Relaxed structures: Al(111) on SrF2(111) (fluorite structure)

The metal film is strained to fit the substrate, and the learned potential PET-MAD placed it. DFT then relaxed the substrate's upper half and the film's two nearest planes, with the rest of the film rigid.

The substrate's slab alone (24 F and 12 Sr atoms), relaxed in r2SCAN+rVV10:
36
Lattice="8.1506 0 0 4.0753 7.0586 0 0 0 29.2073" pbc="T T F"
F 4.082 2.352 5.5
F 8.157 2.352 5.5
F 6.12 5.881 5.5
F 10.195 5.881 5.5
Sr 2.042 1.176 6.324
Sr 6.117 1.176 6.324
Sr 4.08 4.706 6.324
Sr 8.155 4.706 6.324
F 0.005 0.001 7.173
F 4.081 0.001 7.173
F 2.043 3.53 7.173
F 6.118 3.53 7.173
F 2.039 1.176 8.812
F 6.115 1.176 8.812
F 4.077 4.705 8.812
F 8.152 4.705 8.812
Sr 0 0 9.663
Sr 4.075 0 9.663
Sr 2.038 3.529 9.663
Sr 6.113 3.529 9.663
F 4.076 2.353 10.514
F 8.152 2.353 10.514
F 6.114 5.882 10.514
F 10.189 5.882 10.514
F 2.039 3.525 12.153
F 6.114 3.525 12.153
F 4.077 7.055 12.153
F 8.152 7.055 12.153
Sr 4.075 2.35 13.002
Sr 8.15 2.35 13.002
Sr 6.112 5.88 13.002
Sr 10.188 5.88 13.002
F 2.038 1.174 13.824
F 6.113 1.174 13.824
F 4.075 4.703 13.824
F 8.151 4.703 13.824

The strained film alone (36 Al atoms), relaxed in r2SCAN+rVV10:
36
Lattice="8.1506 0 0 4.0753 7.0586 0 0 0 29.2073" pbc="T T F"
Al 0.855 0.328 15.869
Al 3.572 0.328 15.869
Al 6.289 0.328 15.869
Al 2.214 2.681 15.869
Al 4.93 2.681 15.869
Al 7.647 2.681 15.869
Al 3.572 5.034 15.869
Al 6.289 5.034 15.869
Al 9.006 5.034 15.869
Al 2.217 1.116 18.253
Al 4.934 1.116 18.253
Al 7.651 1.116 18.253
Al 3.575 3.469 18.253
Al 6.292 3.469 18.253
Al 9.009 3.469 18.253
Al 4.934 5.822 18.253
Al 7.651 5.822 18.253
Al 10.367 5.822 18.253
Al 3.574 1.904 20.65
Al 6.291 1.904 20.65
Al 9.008 1.904 20.65
Al 4.933 4.257 20.65
Al 7.65 4.257 20.65
Al 10.366 4.257 20.65
Al 6.291 6.61 20.65
Al 9.008 6.61 20.65
Al 11.725 6.61 20.65
Al 0.857 0.336 22.953
Al 3.574 0.336 22.953
Al 6.291 0.336 22.953
Al 2.216 2.689 22.953
Al 4.933 2.689 22.953
Al 7.65 2.689 22.953
Al 3.574 5.041 22.953
Al 6.291 5.041 22.953
Al 9.008 5.041 22.953
